Relaxed point defects in Nb5N6 (P63/mcm)

Each is one defect in a periodic cell, named by the atoms that it adds and removes. Nearby atoms may have rearranged, and its site needn't be the most stable one. Unless it was free, the lattice is the bulk crystal's, which may come from another functional.

Cu in place of one Nb atom (CuN48Nb39), relaxed in r2SCAN:
88
Lattice="0 0 10.4047 10.4206 0 0 -5.2103 9.0245 0" pbc="T T T"
Nb 2.426 1.61 -0.001
Nb 7.999 1.61 -0.001
Nb 5.212 2.941 0.004
Cu -0.009 3.002 0.008
Nb 5.213 6.018 0.001
Nb -2.543 7.556 0.003
Nb 2.548 7.556 0.001
N 3.417 0.003 1.265
N 8.642 0.015 1.261
N 0.92 1.524 1.312
N 6.112 1.556 1.265
N 3.487 2.965 1.261
N 8.676 2.959 1.313
N 0.832 4.549 1.313
N 6.023 4.511 1.263
N -1.7 6.05 1.261
N 3.503 6.071 1.263
N -4.306 7.473 1.263
N 0.9 7.471 1.265
Nb 6.901 0.015 2.602
Nb -0.832 1.463 2.603
Nb 4.358 1.456 2.602
Nb 1.76 3.061 2.602
Nb 6.948 3.051 2.621
Nb -0.919 4.506 2.602
Nb 4.294 4.515 2.604
Nb -3.446 5.973 2.604
Nb 1.777 5.999 2.621
Nb -0.829 7.559 2.602
Nb 4.372 7.566 2.604
Nb -3.505 9.004 2.621
N 8.646 0.004 3.938
N 0.896 1.534 3.927
N 6.09 1.541 3.94
N 3.496 2.973 3.937
N 8.699 2.976 3.928
N 0.836 4.521 3.928
N 6.03 4.518 3.939
N -1.712 6.053 3.938
N 3.506 6.06 3.939
N 0.897 7.498 3.94
N 6.103 7.476 3.939
N -1.768 9.016 3.94
Nb 2.593 1.515 5.203
Nb 7.834 1.514 5.203
Nb 0.003 3.01 5.203
Nb 5.213 2.999 5.204
Nb 0.003 6 5.203
Nb 5.213 6.018 5.204
Nb -2.594 7.527 5.203
Nb 2.598 7.527 5.202
N 1.781 0.003 6.469
N 4.336 1.54 6.467
N 9.531 1.533 6.479
N 1.728 2.975 6.479
N 6.931 2.973 6.469
N -0.828 4.521 6.479
N 4.396 4.518 6.468
N 1.717 6.053 6.47
N 6.921 6.06 6.468
N -0.891 7.496 6.467
N 4.323 7.476 6.468
N 1.774 9.017 6.467
Nb 3.527 0.015 7.805
Nb 0.838 1.463 7.804
Nb 6.069 1.456 7.805
Nb -1.754 3.06 7.804
Nb 3.479 3.051 7.786
Nb 0.926 4.505 7.805
Nb 6.133 4.515 7.803
Nb -1.771 5.999 7.786
Nb 3.452 5.973 7.803
Nb -4.365 7.566 7.803
Nb 0.835 7.559 7.805
Nb 3.511 9.003 7.786
N 1.784 0.015 9.146
N 7.009 0.003 9.142
N 9.507 1.523 9.093
N 4.315 1.557 9.142
N 1.75 2.959 9.093
N 6.939 2.965 9.146
N -0.825 4.546 9.094
N 4.404 4.51 9.144
N 1.706 6.049 9.146
N -3.496 6.071 9.144
N -0.894 7.47 9.142
N 4.313 7.473 9.143
Nb 0.002 5.809 10.403

Cu in place of one N atom (CuN47Nb40), relaxed in r2SCAN:
88
Lattice="0 0 10.4047 10.4206 0 0 -5.2103 9.0245 0" pbc="T T T"
Nb 7.867 1.525 0.013
Nb 5.223 3.002 0.043
Nb 0.012 6.025 0.043
Nb 2.654 7.503 0.012
N 3.467 0.002 1.274
N 8.661 0.002 1.277
N 0.908 1.543 1.261
N 6.121 1.546 1.279
N -1.698 2.982 1.289
N 3.514 2.963 1.278
N 0.846 4.507 1.277
N 6.057 4.521 1.277
N 3.512 6.046 1.289
N -1.696 6.065 1.278
N -4.303 7.485 1.262
N 0.91 7.482 1.279
Nb 1.709 0.002 2.58
Nb 6.922 0.002 2.608
Nb -0.832 1.47 2.605
Nb 4.384 1.463 2.611
Nb 1.783 3.045 2.6
Nb 6.986 3.058 2.616
Nb -0.894 4.514 2.606
Nb 4.317 4.514 2.606
Nb -3.427 5.984 2.601
Nb 1.775 5.971 2.615
Nb -0.827 7.565 2.611
Nb 4.378 7.558 2.604
N 3.452 0.002 3.91
N 8.657 0.002 3.948
N 0.895 1.545 3.934
N 6.106 1.539 3.941
N 3.517 2.946 3.936
N -1.702 2.984 3.948
N 0.84 4.519 3.937
N 6.05 4.51 3.937
N 3.508 6.045 3.947
N -1.693 6.082 3.937
N -4.316 7.483 3.935
N 0.896 7.489 3.941
Nb 7.803 1.533 5.199
Nb 5.176 2.983 5.211
Nb 0.042 3.054 5.202
Nb -0.034 6.044 5.21
Nb 5.252 5.974 5.203
Nb 2.592 7.495 5.2
Nb 2.632 1.417 5.274
Nb -2.578 7.611 5.274
Cu 0.467 0 5.709
N 7.023 0.001 6.484
N -0.885 1.541 6.459
N 4.366 1.536 6.492
N 1.707 2.968 6.5
N 6.938 2.97 6.487
N -0.811 4.516 6.485
N 4.399 4.511 6.485
N 1.728 6.057 6.486
N 6.918 6.06 6.501
N -0.845 7.491 6.492
N 4.325 7.486 6.46
Nb 3.585 0.001 7.757
Nb 8.743 0.001 7.833
Nb 6.088 1.466 7.825
Nb -1.751 3.051 7.814
Nb 3.473 3.056 7.812
Nb 0.938 4.527 7.817
Nb 6.148 4.501 7.817
Nb -1.738 5.972 7.812
Nb 3.459 5.977 7.814
Nb 0.878 7.561 7.825
Nb 0.841 1.516 7.879
Nb 6.051 7.512 7.878
N 1.795 0.002 9.053
N 9.523 1.522 9.147
N 4.342 1.556 9.149
N -0.869 7.472 9.149
N 4.313 7.504 9.148
N 7.02 0.001 9.156
N 1.762 3.011 9.162
N 6.949 2.969 9.158
N -0.802 4.518 9.15
N 4.408 4.51 9.15
N -3.45 6.017 9.162
N 1.738 6.059 9.158
Nb 2.629 1.469 10.368
Nb 0.024 2.996 10.39
Nb 5.235 6.031 10.391
Nb -2.582 7.559 10.368

In in place of one Nb atom (InN48Nb39), relaxed in r2SCAN:
88
Lattice="0 0 10.4047 10.4206 0 0 -5.2103 9.0245 0" pbc="T T T"
Nb 2.603 1.505 0
Nb 7.818 1.505 0
In 0 3.008 0
Nb 5.21 3.005 0
Nb 0 6.014 0
Nb 5.21 6.016 0
Nb -2.603 7.522 0
Nb 2.603 7.522 0
N 3.434 0.001 1.271
N 8.642 0 1.272
N 0.944 1.527 1.319
N 6.1 1.538 1.271
N 8.666 2.931 1.319
N 3.494 2.971 1.272
N 6.035 4.511 1.267
N 0.81 4.566 1.319
N -1.715 6.053 1.272
N 3.494 6.054 1.267
N -4.319 7.484 1.267
N 0.887 7.486 1.271
Nb 6.899 0 2.604
Nb -0.841 1.456 2.626
Nb 4.366 1.463 2.604
Nb 6.957 3.046 2.616
Nb 1.765 3.056 2.626
Nb -0.924 4.513 2.626
Nb 4.293 4.513 2.602
Nb -3.449 5.974 2.602
Nb 1.765 5.989 2.616
Nb -0.845 7.562 2.604
Nb 4.367 7.563 2.602
Nb -3.511 9.014 2.616
N 0.893 1.529 3.938
N 6.092 1.539 3.939
N 3.497 2.974 3.939
N 8.693 2.975 3.938
N 0.835 4.521 3.938
N 6.032 4.514 3.933
N -1.719 6.054 3.939
N 3.499 6.056 3.933
N 0.892 7.491 3.939
N 6.1 7.479 3.933
N -1.774 9.019 3.939
N 3.432 9.021 3.939
Nb 2.598 1.508 5.202
Nb 7.823 1.508 5.202
Nb 0 3.008 5.202
Nb 5.21 3.006 5.202
Nb 0 6.008 5.202
Nb 5.21 6.016 5.202
Nb -2.603 7.522 5.202
Nb 2.603 7.522 5.202
N 4.328 1.539 6.466
N 9.528 1.529 6.467
N 1.727 2.975 6.467
N 6.923 2.974 6.466
N -0.835 4.521 6.467
N 4.389 4.514 6.472
N 1.719 6.054 6.466
N 6.922 6.056 6.472
N -0.892 7.491 6.466
N 4.32 7.479 6.472
N -3.432 9.021 6.466
N 1.774 9.019 6.466
Nb 3.522 0 7.8
Nb 0.841 1.456 7.779
Nb 6.054 1.463 7.8
Nb 3.464 3.046 7.789
Nb -1.765 3.056 7.779
Nb 0.924 4.513 7.779
Nb 6.127 4.513 7.803
Nb -1.765 5.989 7.789
Nb 3.449 5.974 7.803
Nb -4.367 7.563 7.803
Nb 0.845 7.562 7.8
Nb 3.511 9.014 7.789
N 1.779 0 9.133
N 6.987 0.001 9.134
N 4.321 1.538 9.134
N 9.477 1.527 9.086
N 1.754 2.931 9.086
N 6.926 2.971 9.133
N 4.385 4.511 9.138
N -0.81 4.566 9.086
N -3.494 6.054 9.138
N 1.715 6.053 9.133
N -0.887 7.486 9.134
N 4.319 7.484 9.138

In in place of one N atom (InN47Nb40), relaxed in r2SCAN:
88
Lattice="0 0 10.4047 10.4206 0 0 -5.2103 9.0245 0" pbc="T T T"
Nb 7.855 1.514 0.021
Nb 5.23 3.009 0.041
Nb 0.02 6.015 0.041
Nb 2.645 7.51 0.021
N 3.494 0 1.259
N 8.679 0 1.278
N 0.917 1.538 1.251
N 6.13 1.534 1.284
N -1.687 2.975 1.277
N 3.526 2.958 1.278
N 0.873 4.501 1.254
N 6.084 4.523 1.254
N 3.524 6.05 1.277
N -1.684 6.067 1.278
N -4.293 7.486 1.251
N 0.92 7.49 1.284
Nb 1.74 0 2.546
Nb 6.955 0 2.611
Nb -0.813 1.476 2.58
Nb 4.406 1.458 2.609
Nb 1.801 3.041 2.582
Nb 7.009 3.048 2.597
Nb -0.871 4.514 2.586
Nb 4.339 4.511 2.586
Nb -3.41 5.984 2.582
Nb 1.799 5.977 2.597
Nb 4.397 7.548 2.58
Nb -0.805 7.567 2.609
N 3.458 0 3.91
N 6.119 1.546 3.94
N 0.91 1.569 3.911
N 3.53 2.946 3.93
N -1.684 2.976 3.941
N 0.897 4.521 3.872
N 6.107 4.503 3.872
N 3.527 6.048 3.941
N -1.68 6.078 3.93
N -4.3 7.456 3.911
N 0.909 7.479 3.94
N 8.703 0 3.989
Nb 7.743 1.572 5.197
Nb 5.168 3.099 5.194
Nb 0.03 3.208 5.218
Nb 5.24 5.817 5.218
Nb -0.043 5.925 5.194
Nb 2.532 7.453 5.197
Nb 2.659 1.427 5.301
Nb -2.551 7.597 5.301
In 0.251 0 5.437
N 7.02 0 6.484
N 4.348 1.558 6.5
N 9.492 1.586 6.481
N 1.686 2.966 6.509
N 6.925 2.974 6.49
N 1.714 6.051 6.49
N 6.897 6.058 6.509
N 4.281 7.438 6.481
N -0.862 7.467 6.5
N -0.877 4.516 6.554
N 4.334 4.509 6.554
Nb 3.565 0 7.761
Nb 6.066 1.462 7.825
Nb 3.455 3.045 7.832
Nb 8.649 3.048 7.846
Nb 0.92 4.526 7.833
Nb 6.13 4.499 7.833
Nb -1.755 5.979 7.832
Nb 3.439 5.977 7.846
Nb 0.856 7.563 7.825
Nb 8.711 0 7.868
Nb 0.833 1.525 7.907
Nb 6.043 7.499 7.907
N 1.796 0 9.081
N 4.338 1.553 9.149
N -0.872 7.471 9.149
N 6.989 0 9.166
N 9.504 1.505 9.163
N 1.771 3.01 9.174
N 6.936 2.962 9.162
N -0.83 4.52 9.173
N 4.38 4.505 9.173
N -3.439 6.014 9.174
N 1.726 6.062 9.162
N 4.293 7.52 9.163
Nb 2.636 1.477 10.378
Nb 0.029 2.997 10.37
Nb 5.239 6.027 10.37
Nb -2.575 7.548 10.378

Au in place of one Nb atom (AuN48Nb39), relaxed in r2SCAN:
88
Lattice="0 0 10.4047 10.4206 0 0 -5.2103 9.0245 0" pbc="T T T"
Nb 2.455 1.591 0
Nb 7.966 1.591 0
Nb 5.21 2.946 0
Au 0 3.008 0
Nb 0 5.843 0
Nb 5.21 6.016 0
Nb -2.552 7.551 0
Nb 2.552 7.551 0
N 8.644 0.016 1.264
N 6.101 1.55 1.268
N 3.48 2.966 1.264
N 6.014 4.507 1.264
N -1.703 6.043 1.264
N 3.501 6.075 1.264
N -4.305 7.467 1.264
N 0.897 7.478 1.268
N -1.788 9.021 1.268
N 0.98 1.451 1.377
N 8.582 2.938 1.377
N 0.858 4.636 1.377
Nb 6.897 0.015 2.604
Nb -0.842 1.458 2.622
Nb 4.354 1.454 2.604
Nb 6.921 3.048 2.642
Nb 1.764 3.054 2.622
Nb -0.922 4.513 2.622
Nb 4.288 4.515 2.605
Nb 1.784 6.019 2.642
Nb 6.972 5.969 2.605
Nb -0.831 7.556 2.604
Nb 4.371 7.566 2.605
Nb -3.495 8.982 2.642
N 8.644 0.001 3.941
N 0.891 1.521 3.942
N 6.078 1.532 3.947
N 3.493 2.974 3.941
N 8.687 2.981 3.942
N 0.843 4.523 3.942
N 6.021 4.52 3.942
N -1.716 6.05 3.941
N 3.509 6.062 3.942
N 0.892 7.507 3.947
N 6.101 7.467 3.942
N -1.76 9.01 3.947
Nb 2.586 1.515 5.202
Nb 7.834 1.515 5.202
Nb 0 3.008 5.202
Nb 5.21 2.991 5.202
Nb 0 5.995 5.202
Nb 5.21 6.016 5.202
Nb -2.59 7.529 5.202
Nb 2.59 7.529 5.202
N 1.776 0.001 6.464
N 4.342 1.532 6.458
N 9.53 1.521 6.463
N 1.733 2.981 6.463
N 6.928 2.974 6.464
N -0.843 4.523 6.463
N 4.399 4.52 6.463
N 1.716 6.05 6.464
N 6.911 6.062 6.463
N -0.892 7.507 6.458
N 4.32 7.467 6.463
N 1.76 9.01 6.458
Nb 3.523 0.015 7.801
Nb 0.842 1.458 7.783
Nb 6.066 1.454 7.801
Nb 3.5 3.048 7.763
Nb -1.764 3.054 7.783
Nb 0.922 4.513 7.783
Nb 6.132 4.515 7.8
Nb -1.784 6.019 7.763
Nb 3.449 5.969 7.8
Nb 0.831 7.556 7.801
Nb 6.05 7.566 7.8
Nb 3.495 8.982 7.763
N 9.44 1.451 9.028
N 1.839 2.938 9.028
N -0.858 4.636 9.028
N 1.777 0.016 9.141
N 4.32 1.55 9.137
N 6.941 2.966 9.141
N 4.406 4.507 9.14
N 1.703 6.043 9.141
N -3.501 6.075 9.14
N -0.897 7.478 9.137
N 4.305 7.467 9.14
N 1.788 9.021 9.137

Au in place of one N atom (AuN47Nb40), relaxed in r2SCAN:
88
Lattice="0 0 10.4047 10.4206 0 0 -5.2103 9.0245 0" pbc="T T T"
Nb 7.85 1.524 0.015
Nb 0.014 3.013 0.003
Nb 5.205 2.994 0.035
Nb -0.005 6.034 0.035
Nb 5.224 6.014 0.003
Nb 2.64 7.504 0.014
N 3.444 0.002 1.28
N 8.649 0.002 1.279
N 0.898 1.539 1.253
N 6.117 1.539 1.285
N -1.713 2.981 1.284
N 3.505 2.967 1.26
N 0.842 4.521 1.269
N 6.052 4.507 1.27
N 3.497 6.047 1.284
N -1.706 6.061 1.26
N -4.312 7.488 1.253
N 0.907 7.489 1.285
Nb 1.705 0.002 2.576
Nb 6.919 0.002 2.617
Nb -0.839 1.471 2.598
Nb 4.38 1.464 2.6
Nb 1.773 3.056 2.564
Nb 6.978 3.052 2.614
Nb -0.897 4.502 2.593
Nb 4.313 4.525 2.593
Nb -3.437 5.972 2.564
Nb 1.768 5.976 2.614
Nb -0.831 7.564 2.6
Nb 4.372 7.557 2.598
N 3.441 0.002 3.941
N 6.111 1.542 3.941
N 0.899 1.599 3.891
N -1.7 2.984 3.948
N 3.514 3.013 3.878
N 0.839 4.519 3.924
N 6.049 4.508 3.925
N -1.697 6.014 3.878
N 3.51 6.043 3.948
N 6.109 7.428 3.891
N 0.901 7.485 3.941
N 8.663 0.002 3.954
Nb 7.808 1.524 5.21
Nb 2.775 1.614 5.183
Nb 5.179 2.971 5.237
Nb 0.036 3.081 5.173
Nb 5.246 5.947 5.173
Nb -0.032 6.055 5.237
Nb -2.435 7.414 5.183
Nb 2.597 7.504 5.21
Au 0.767 0.002 5.753
N 7.022 0.002 6.49
N 4.355 1.492 6.53
N 9.496 1.591 6.489
N 1.718 2.967 6.499
N 6.937 2.963 6.501
N -0.81 4.518 6.493
N 4.401 4.509 6.492
N -3.493 6.061 6.499
N 1.726 6.065 6.501
N 4.285 7.437 6.489
N -0.855 7.536 6.53
Nb 3.576 0.002 7.805
Nb 6.086 1.465 7.829
Nb 3.464 3.04 7.822
Nb -1.757 3.064 7.828
Nb 0.932 4.53 7.824
Nb 6.142 4.497 7.824
Nb -1.746 5.988 7.821
Nb 3.453 5.964 7.828
Nb 0.875 7.563 7.829
Nb 8.735 0.002 7.852
Nb 0.819 1.545 7.91
Nb 6.029 7.482 7.911
N 1.755 0.002 9.062
N 7.011 0.002 9.16
N 4.347 1.531 9.163
N 9.521 1.539 9.163
N 1.748 3.022 9.176
N 6.944 2.97 9.162
N -0.812 4.531 9.152
N 4.398 4.496 9.152
N -3.463 6.006 9.176
N 1.733 6.058 9.162
N -0.864 7.496 9.163
N 4.311 7.489 9.162
Nb 2.612 1.463 10.359
Nb -2.598 7.564 10.359

W in place of one Nb atom (N48Nb39W), relaxed in r2SCAN:
88
Lattice="0 0 10.4047 10.4206 0 0 -5.2103 9.0245 0" pbc="T T T"
Nb 7.81 1.506 0.001
Nb 5.218 3.02 0.001
Nb 0.007 6.004 0.001
Nb 2.6 7.519 0.001
N 3.393 0 1.293
N 8.636 0 1.271
N 0.903 1.502 1.291
N 6.093 1.539 1.273
N 3.492 2.968 1.273
N 8.707 2.965 1.274
N 0.831 4.502 1.276
N 6.041 4.522 1.276
N -1.718 6.057 1.273
N 3.497 6.06 1.274
N -4.308 7.522 1.291
N 0.883 7.486 1.273
W 1.692 0 2.601
Nb 6.896 0 2.601
Nb -0.839 1.455 2.601
Nb 4.355 1.463 2.601
Nb 1.758 3.031 2.601
Nb 6.967 3.05 2.601
Nb -0.915 4.51 2.601
Nb 4.295 4.515 2.601
Nb -3.452 5.994 2.601
Nb 1.757 5.975 2.601
Nb -0.856 7.561 2.601
Nb 4.371 7.57 2.601
N 3.393 0 3.909
N 8.636 0 3.931
N 0.903 1.502 3.912
N 6.093 1.539 3.929
N 3.492 2.968 3.929
N 8.707 2.965 3.929
N 0.831 4.502 3.926
N 6.041 4.522 3.926
N -1.718 6.057 3.929
N 3.497 6.06 3.929
N -4.308 7.522 3.912
N 0.883 7.486 3.929
Nb 2.609 1.517 5.221
Nb 7.81 1.506 5.201
Nb 0.001 3.002 5.205
Nb 5.218 3.02 5.201
Nb 0.007 6.004 5.201
Nb 5.212 6.022 5.205
Nb -2.601 7.508 5.221
Nb 2.6 7.519 5.201
N 1.778 0 6.475
N 6.987 0 6.473
N 4.324 1.542 6.473
N 9.531 1.537 6.473
N 1.719 2.976 6.477
N 6.927 2.975 6.474
N -0.824 4.504 6.471
N 4.386 4.521 6.471
N -3.491 6.048 6.477
N 1.717 6.05 6.474
N -0.886 7.482 6.473
N 4.321 7.487 6.473
Nb 3.519 0 7.804
Nb 8.729 0 7.804
Nb 0.846 1.463 7.804
Nb 6.056 1.464 7.804
Nb 3.452 3.05 7.804
Nb 8.662 3.044 7.804
Nb 0.915 4.51 7.804
Nb 6.126 4.514 7.804
Nb -1.758 5.975 7.804
Nb 3.452 5.98 7.804
Nb -4.365 7.562 7.804
Nb 0.845 7.56 7.804
N 1.778 0 9.133
N 6.987 0 9.134
N 4.324 1.542 9.134
N 9.531 1.537 9.134
N 1.719 2.976 9.13
N 6.927 2.975 9.133
N -0.824 4.504 9.136
N 4.386 4.521 9.136
N -3.491 6.048 9.13
N 1.717 6.05 9.133
N -0.886 7.482 9.134
N 4.321 7.487 9.134
Nb 2.609 1.517 10.386
Nb 0.001 3.002 10.402
Nb 5.212 6.022 10.402
Nb -2.601 7.508 10.386

W in place of one N atom (N47Nb40W), relaxed in r2SCAN:
88
Lattice="0 0 10.4047 10.4206 0 0 -5.2103 9.0245 0" pbc="T T T"
Nb 7.844 1.521 0.005
Nb 5.236 3.002 0.036
Nb 0.01 6.009 0.034
Nb 2.636 7.521 0.012
N 0.912 1.543 1.259
N 6.117 1.525 1.268
N -1.69 2.978 1.284
N 3.505 2.978 1.28
N 0.86 4.502 1.288
N 6.065 4.529 1.282
N 3.518 6.047 1.282
N -1.699 6.055 1.283
N -4.298 7.483 1.274
N 0.918 7.484 1.277
N -1.73 9.022 1.266
N 3.458 9.018 1.29
Nb -0.829 1.471 2.576
Nb 4.375 1.462 2.594
Nb 1.783 3.041 2.612
Nb 6.99 3.048 2.605
Nb -0.892 4.51 2.611
Nb 4.315 4.507 2.611
Nb -3.426 5.991 2.617
Nb 1.783 5.971 2.607
Nb 4.381 7.546 2.586
Nb -0.823 7.555 2.609
Nb -3.48 9.019 2.55
Nb 1.726 9.019 2.601
N 0.905 1.469 3.92
N 6.097 1.49 3.876
N -1.694 2.945 3.948
N 3.515 2.92 3.927
N 0.84 4.513 3.94
N 6.062 4.502 3.936
N -1.704 6.08 3.948
N 0.894 7.492 3.933
N -1.783 9.021 3.924
N 8.737 0 4.012
N 3.515 6.052 3.952
N -4.334 7.544 3.981
Nb 7.67 1.596 5.211
Nb 5.26 2.941 5.208
Nb 0.051 3.003 5.231
Nb 5.25 5.902 5.232
Nb -0.034 5.998 5.202
Nb 2.541 7.476 5.177
Nb 2.633 1.439 5.317
Nb -2.593 7.619 5.321
W 0.229 0.072 5.368
N 4.348 7.518 6.443
N 7.033 0.008 6.493
N 4.384 1.544 6.502
N 9.533 1.509 6.495
N 1.725 3.012 6.498
N -0.806 4.515 6.499
N 4.407 4.511 6.502
N 6.919 6.035 6.492
N 1.735 6.062 6.496
N -0.832 7.475 6.488
N 6.964 3.005 6.551
Nb 3.597 0 7.755
Nb 0.838 1.511 7.846
Nb 6.093 1.474 7.848
Nb -1.738 3.06 7.848
Nb 3.475 3.069 7.812
Nb 0.937 4.533 7.824
Nb 6.143 4.518 7.836
Nb -1.741 5.977 7.819
Nb 3.469 5.994 7.829
Nb 6.048 7.536 7.82
Nb 0.879 7.562 7.829
Nb 8.74 0.006 7.864
N 1.82 0.005 9.037
N 4.338 1.57 9.144
N -0.872 7.475 9.147
N -0.873 1.523 9.171
N 1.773 3.004 9.155
N 6.964 3.003 9.178
N -0.812 4.521 9.151
N 4.401 4.526 9.157
N -3.448 6.05 9.152
N 1.74 6.056 9.161
N 4.334 7.512 9.162
N 1.791 9.023 9.16
Nb 2.635 1.495 10.391
Nb 0.025 3.005 10.401
Nb 5.236 6.032 10.401
Nb -2.578 7.557 10.38

Pt in place of one Nb atom (N48Nb39Pt), relaxed in r2SCAN:
88
Lattice="0 0 10.4047 10.4206 0 0 -5.2103 9.0245 0" pbc="T T T"
Nb 8.032 1.629 0.001
Nb 5.219 2.923 0.001
Pt 0.369 3.219 0.007
Nb 5.188 6.004 0.001
Nb -2.58 7.534 0
Nb 2.535 7.571 0.002
Nb 2.44 1.541 0.053
N 8.642 0.015 1.263
N 6.114 1.554 1.267
N 3.485 2.949 1.268
N 8.661 2.941 1.343
N 6.015 4.503 1.264
N -1.705 6.046 1.266
N 3.496 6.071 1.263
N 0.902 7.479 1.269
N 6.109 7.457 1.267
N -1.791 9.011 1.279
N 0.931 1.412 1.393
N 0.82 4.661 1.391
Nb 6.902 0.017 2.604
Nb -0.834 1.444 2.621
Nb 4.359 1.451 2.61
Nb 1.761 3.026 2.634
Nb 6.94 3.048 2.627
Nb -0.911 4.507 2.611
Nb 4.29 4.506 2.607
Nb 1.795 6.014 2.639
Nb 6.973 5.963 2.605
Nb -0.827 7.556 2.606
Nb 4.371 7.557 2.607
Nb -3.499 8.968 2.652
N 6.089 1.54 3.943
N 3.492 2.969 3.944
N 8.695 2.971 3.938
N 0.851 4.515 3.944
N 6.022 4.517 3.94
N -1.716 6.046 3.939
N 3.508 6.054 3.942
N 0.895 7.512 3.942
N 6.098 7.456 3.945
N 3.433 9.023 3.945
N 0.889 1.506 3.955
N -1.757 9.01 3.955
Nb 2.585 1.515 5.216
Nb 7.831 1.513 5.204
Nb 0.01 3.013 5.204
Nb 5.2 2.99 5.207
Nb -0.001 5.993 5.189
Nb 5.204 6.013 5.204
Nb -2.589 7.53 5.203
Nb 2.584 7.521 5.2
N 1.773 0.003 6.467
N 4.347 1.533 6.465
N 9.526 1.532 6.469
N 1.731 2.991 6.463
N 6.925 2.974 6.462
N -0.855 4.529 6.451
N 4.391 4.523 6.465
N 1.712 6.052 6.463
N 6.901 6.065 6.461
N -0.891 7.51 6.451
N 4.317 7.47 6.467
N 1.773 9.016 6.464
Nb 3.525 0.018 7.8
Nb 0.843 1.47 7.795
Nb 6.07 1.456 7.803
Nb -1.771 3.068 7.786
Nb 3.5 3.06 7.769
Nb 0.897 4.524 7.773
Nb 6.124 4.519 7.8
Nb -1.798 6.023 7.753
Nb 3.443 5.975 7.801
Nb 0.831 7.562 7.797
Nb 6.045 7.57 7.801
Nb 3.505 8.999 7.78
N 1.837 2.894 9.016
N -0.917 4.612 9.012
N 1.778 0.012 9.14
N 7.008 0.006 9.14
N 9.484 1.519 9.064
N 4.322 1.554 9.138
N 6.94 2.965 9.144
N 4.4 4.505 9.144
N 1.691 6.055 9.14
N 6.908 6.074 9.14
N -0.908 7.48 9.127
N 4.302 7.47 9.143
Nb -0.05 5.851 10.351

Pt in place of one N atom (N47Nb40Pt), relaxed in r2SCAN:
88
Lattice="0 0 10.4047 10.4206 0 0 -5.2103 9.0245 0" pbc="T T T"
Nb 7.845 1.522 0.01
Nb 0.01 3.014 0.011
Nb 5.2 2.992 0.031
Nb -0.01 6.035 0.031
Nb 5.221 6.013 0.012
Nb 2.635 7.506 0.01
N 3.441 0.002 1.283
N 8.645 0.002 1.277
N 0.897 1.539 1.257
N 6.115 1.541 1.284
N -1.716 2.981 1.284
N 3.503 2.969 1.261
N 0.838 4.523 1.27
N 6.048 4.505 1.27
N 3.494 6.047 1.284
N -1.707 6.059 1.261
N -4.313 7.489 1.257
N 0.905 7.487 1.284
Nb 1.705 0.002 2.585
Nb 6.914 0.002 2.615
Nb -0.842 1.469 2.599
Nb 4.381 1.466 2.599
Nb 1.772 3.055 2.569
Nb 6.977 3.054 2.614
Nb -0.9 4.503 2.598
Nb 4.31 4.525 2.598
Nb -3.438 5.973 2.57
Nb 1.766 5.974 2.614
Nb -0.829 7.562 2.6
Nb 4.369 7.559 2.599
N 3.456 0.002 3.937
N 6.112 1.546 3.943
N 0.894 1.585 3.894
N -1.699 2.98 3.949
N 3.51 3.008 3.887
N 0.836 4.512 3.928
N 6.047 4.516 3.928
N -1.7 6.019 3.887
N 3.512 6.048 3.949
N 6.104 7.442 3.894
N 0.902 7.482 3.943
N 8.656 0.002 3.95
Nb 7.814 1.525 5.205
Nb 2.764 1.588 5.191
Nb 0.056 3.042 5.182
Nb 5.187 2.99 5.232
Nb -0.023 6.037 5.233
Nb 5.266 5.985 5.182
Nb -2.447 7.438 5.191
Nb 2.604 7.504 5.205
Pt 0.846 0.001 5.805
N 7.018 0.002 6.485
N 4.356 1.501 6.523
N 9.5 1.579 6.487
N 1.726 2.985 6.498
N 6.939 2.963 6.498
N -0.803 4.515 6.49
N 4.407 4.513 6.49
N -3.484 6.042 6.498
N 1.729 6.065 6.498
N 4.29 7.45 6.487
N -0.855 7.526 6.523
Nb 3.566 0.002 7.799
Nb 8.731 0.002 7.848
Nb 6.081 1.465 7.824
Nb 3.463 3.044 7.818
Nb -1.757 3.063 7.826
Nb 0.931 4.531 7.826
Nb 6.142 4.497 7.826
Nb -1.748 5.983 7.818
Nb 3.453 5.965 7.826
Nb 0.871 7.563 7.824
Nb 0.815 1.536 7.893
Nb 6.025 7.492 7.893
N 1.746 0.002 9.059
N 7.006 0.002 9.155
N 4.34 1.529 9.159
N 9.526 1.542 9.162
N 1.743 3.019 9.171
N 6.94 2.967 9.16
N -0.813 4.529 9.152
N 4.397 4.499 9.152
N -3.468 6.009 9.171
N 1.73 6.061 9.16
N -0.871 7.499 9.159
N 4.316 7.486 9.162
Nb 2.606 1.461 10.361
Nb -2.604 7.567 10.361
